Relaxed point defects in Sb2Se2S (R-3m)

Each is one defect in a periodic cell, named by the atoms that it adds and removes. Nearby atoms may have rearranged, and its site needn't be the most stable one. Unless it was free, the lattice is the bulk crystal's, which may come from another functional.

Sb in place of one Se atom (S10Sb21Se19, charge -1), relaxed in r2SCAN+rVV10:
50
Lattice="9.9607 -3.4505 0 -3.9843 2.3003 -9.5197 0 13.802 0" pbc="T T T"
S 4.017 2.282 -9.518
S 3.987 9.229 -9.493
S 2.017 12.617 -9.477
S -3.873 2.266 -9.446
S 2.015 5.88 -9.42
S -2.064 12.602 -9.421
Sb 1.986 1.153 -7.819
Sb 5.97 1.165 -7.81
Sb 0.023 4.575 -7.795
Sb 3.993 4.621 -7.774
Sb 6.053 8.062 -7.756
Sb 3.974 11.508 -7.765
Sb -1.982 14.96 -7.804
Sb 2.041 7.998 -7.738
Sb -1.958 8.051 -7.72
Sb 0.082 11.529 -7.716
Se 3.948 0.068 -6.243
Se 1.957 3.436 -6.228
Se -1.971 3.453 -6.217
Se 5.98 3.456 -6.207
Se 3.943 6.841 -6.17
Se -0.012 6.885 -6.185
Se -1.977 10.333 -6.171
Se 6.004 10.321 -6.196
Se 2.036 10.423 -6.155
Se 0.064 13.785 -6.196
Sb 5.982 -1.156 -3.672
Se 0.028 2.294 -3.332
Se 3.961 2.325 -3.337
Se 7.971 2.346 -3.32
Se 1.994 5.761 -3.283
Se 5.972 5.762 -3.295
Se 0.009 9.203 -3.285
Se 3.973 9.174 -3.309
Se 8.001 9.167 -3.324
Se 1.983 12.645 -3.319
Sb 7.942 -2.296 -1.886
Sb 5.934 1.126 -1.903
Sb 3.983 11.523 -1.88
Sb 1.963 1.147 -1.73
Sb -0.027 4.595 -1.703
Sb 3.963 4.625 -1.729
Sb 7.942 4.601 -1.73
Sb 1.983 8.048 -1.706
Sb 5.962 8.055 -1.706
Sb -0.014 11.492 -1.713
S 3.964 0.025 -0.003
S 9.945 3.415 -0.007
S 1.965 3.456 -0.032
S 4.001 6.89 -0.02

Sb in place of one Se atom (S10Sb21Se19, charge +1), relaxed in r2SCAN+rVV10:
50
Lattice="9.9607 -3.4505 0 -3.9843 2.3003 -9.5197 0 13.802 0" pbc="T T T"
S -0.022 2.367 -9.477
S 3.883 9.355 -9.495
S -3.919 16.006 -9.51
S 4.095 2.371 -9.396
S 1.982 12.596 -9.373
S 1.727 5.667 -9.259
Sb 1.948 1.177 -7.857
Sb 4.013 4.515 -7.8
Sb 3.984 11.487 -7.832
Sb 0.122 11.58 -7.762
Sb -1.964 14.986 -7.8
Sb 5.864 1.121 -7.65
Sb 0.106 4.67 -7.67
Sb -1.96 8.058 -7.712
Sb 5.98 7.968 -7.646
Sb 2.015 8.084 -7.645
Se 6.052 10.2 -6.26
Se 3.875 0.109 -6.216
Se 5.938 3.434 -6.194
Se 2.027 3.464 -6.203
Se -2.079 10.268 -6.178
Se 2.015 10.39 -6.168
Se 0.1 13.818 -6.218
Se 0.046 6.962 -6.086
Se 4.031 6.97 -6.141
Se -2.344 3.263 -5.848
Sb 6.085 -1.096 -3.873
Se 0.135 2.223 -3.407
Se 8.051 9.2 -3.362
Se 3.966 2.3 -3.338
Se 7.938 2.426 -3.34
Se 2.026 5.78 -3.281
Se 6.026 5.81 -3.288
Se -0.084 9.144 -3.291
Se 3.9 9.194 -3.34
Se 1.947 12.597 -3.317
Sb 8.055 -2.267 -2.107
Sb 5.976 1.148 -1.992
Sb 3.85 11.433 -1.878
Sb 7.936 4.632 -1.843
Sb 1.966 7.988 -1.765
Sb 1.993 1.138 -1.689
Sb 3.934 4.576 -1.69
Sb 5.941 8.03 -1.675
Sb -0.051 11.562 -1.705
Sb 0.021 4.596 -1.638
S 1.987 3.457 -0.14
S 0.09 6.706 -0.06
S 2.258 10.588 -0.093
S 4.008 6.903 -0.039

Sb in place of one Se atom (S10Sb21Se19, charge +3), loosely relaxed in r2SCAN+rVV10:
50
Lattice="9.9607 -3.4505 0 -3.9843 2.3003 -9.5197 0 13.802 0" pbc="T T T"
S 3.98 9.274 -9.476
S -0.01 9.389 -9.462
S 5.96 5.94 -9.394
S -1.949 12.582 -9.363
S 2.112 12.614 -9.354
S 0.157 2.281 -9.302
Sb -0.077 11.473 -7.857
Sb 1.846 1.234 -7.759
Sb 5.99 7.949 -7.843
Sb 3.863 11.445 -7.833
Sb 0.062 4.58 -7.741
Sb 4.008 4.553 -7.679
Sb 2.018 8.033 -7.662
Sb 6.001 1.208 -7.648
Sb -1.902 8.034 -7.643
Sb -1.991 14.944 -7.643
Se -1.903 3.533 -6.195
Se 1.963 3.497 -6.154
Se 3.933 6.82 -6.183
Se 2.028 10.204 -6.21
Se -2.018 10.26 -6.217
Se -0.099 13.948 -6.169
Se 6.032 3.46 -6.118
Se 0.016 6.957 -6.099
Se 4.048 -0.008 -5.966
Se 6.113 10.409 -5.9
Sb 5.764 -1.27 -4.428
Se 1.87 12.6 -3.55
Se 3.958 9.08 -3.449
Se 8.058 2.348 -3.283
Se 5.946 5.771 -3.296
Se 8.058 9.15 -3.286
Se -0.006 9.211 -3.333
Se 0.06 2.362 -3.235
Se 3.986 2.44 -3.233
Se 2.018 5.766 -3.235
Sb 3.932 11.488 -2.358
Sb 3.973 4.632 -1.75
Sb 7.993 4.643 -1.798
Sb 0.027 11.493 -1.842
Sb 7.978 -2.335 -1.677
Sb 6.111 1.174 -1.7
Sb 1.998 1.258 -1.732
Sb 0.032 4.584 -1.688
Sb 5.996 8.034 -1.747
Sb 2.007 8.097 -1.715
S 9.703 -3.284 -0.195
S 6.078 3.137 -0.2
S 7.942 -0.017 -0.01
S 1.931 3.294 -0.048

Sb in place of one Se atom (S10Sb21Se19, atomic moments summing to 0.7 μB), loosely relaxed in r2SCAN+rVV10:
50
Lattice="9.9607 -3.4505 0 -3.9843 2.3003 -9.5197 0 13.802 0" pbc="T T T"
S -3.903 2.284 -9.481
S -0.01 2.301 -9.503
S 3.975 9.241 -9.503
S -2.091 12.619 -9.467
S 2.047 12.646 -9.482
S 2.009 5.878 -9.426
Sb 1.985 1.155 -7.813
Sb 5.966 1.17 -7.805
Sb 0.025 4.587 -7.789
Sb 3.995 4.615 -7.769
Sb 2.022 8.006 -7.759
Sb 6.036 8.059 -7.77
Sb 3.956 11.506 -7.785
Sb -1.984 14.95 -7.794
Sb -1.959 8.053 -7.718
Sb 0.06 11.521 -7.742
Se 3.959 0.055 -6.211
Se -1.983 3.441 -6.236
Se 1.951 3.434 -6.225
Se 5.993 3.467 -6.2
Se 3.938 6.838 -6.184
Se -0.015 6.886 -6.188
Se -1.967 10.347 -6.186
Se 5.99 10.291 -6.218
Se 1.992 10.434 -6.176
Se 0.049 13.798 -6.2
Sb 5.986 -1.134 -3.676
Se 0.048 2.265 -3.333
Se 3.988 2.335 -3.328
Se 7.979 2.347 -3.318
Se 1.985 5.75 -3.29
Se 5.974 5.772 -3.309
Se 0.008 9.197 -3.3
Se 3.955 9.176 -3.331
Se 8.006 9.19 -3.338
Se 1.991 12.644 -3.32
Sb 7.986 -2.299 -1.892
Sb 5.962 1.131 -1.877
Sb 3.988 11.511 -1.891
Sb 1.995 1.141 -1.732
Sb -0.007 4.606 -1.705
Sb 3.97 4.629 -1.736
Sb 7.947 4.607 -1.736
Sb 1.98 8.047 -1.728
Sb 5.971 8.057 -1.738
Sb -0.007 11.474 -1.734
S 7.983 -0.061 -0.014
S 9.93 3.383 -0.027
S 1.968 3.451 -0.03
S 4.014 6.924 -0.028

Sb in place of one Se atom (S10Sb21Se19, charge +2, atomic moments summing to 0.7 μB), relaxed in r2SCAN+rVV10:
50
Lattice="9.9607 -3.4505 0 -3.9843 2.3003 -9.5197 0 13.802 0" pbc="T T T"
S 0.009 2.342 -9.464
S 3.883 9.366 -9.497
S 4.06 2.311 -9.37
S 2.007 12.643 -9.396
S 1.73 5.676 -9.262
Sb 1.937 1.189 -7.862
Sb 3.955 11.488 -7.861
Sb 4.014 4.526 -7.779
Sb 0.108 11.562 -7.781
Sb -1.964 14.968 -7.774
Sb 5.856 1.134 -7.691
Sb 0.109 4.701 -7.658
Sb 5.977 7.97 -7.66
Sb -1.963 8.058 -7.706
Sb 2.011 8.085 -7.666
Se 6.033 10.192 -6.274
Se 3.863 0.125 -6.21
Se 2.012 3.451 -6.201
Se 5.952 3.45 -6.192
Se 4.03 6.956 -6.153
Se -2.051 10.297 -6.196
Se 1.999 10.404 -6.183
Se 0.071 13.818 -6.224
Se 0.051 6.974 -6.086
Se -2.298 3.261 -5.873
Sb 6.107 -1.063 -3.923
Se 0.158 2.178 -3.381
Se 7.968 2.446 -3.359
Se 3.877 9.167 -3.356
Se 8.041 9.198 -3.385
Se 3.987 2.318 -3.328
Se 2.005 5.753 -3.28
Se 6.02 5.812 -3.29
Se -0.07 9.16 -3.307
Se 1.963 12.614 -3.32
Sb 8.083 -2.304 -2.087
Sb 6.012 1.17 -2.019
Sb 7.944 4.637 -1.852
Sb 3.853 11.407 -1.879
Sb 1.964 7.981 -1.775
Sb 2.014 1.12 -1.676
Sb 3.937 4.573 -1.68
Sb 5.937 8.027 -1.69
Sb -0.046 11.558 -1.744
Sb 0.037 4.609 -1.629
S 1.981 3.453 -0.127
S 0.069 6.679 -0.064
S 2.23 10.572 -0.143
S 4.03 6.929 -0.042
S 0.042 13.764 -0.03
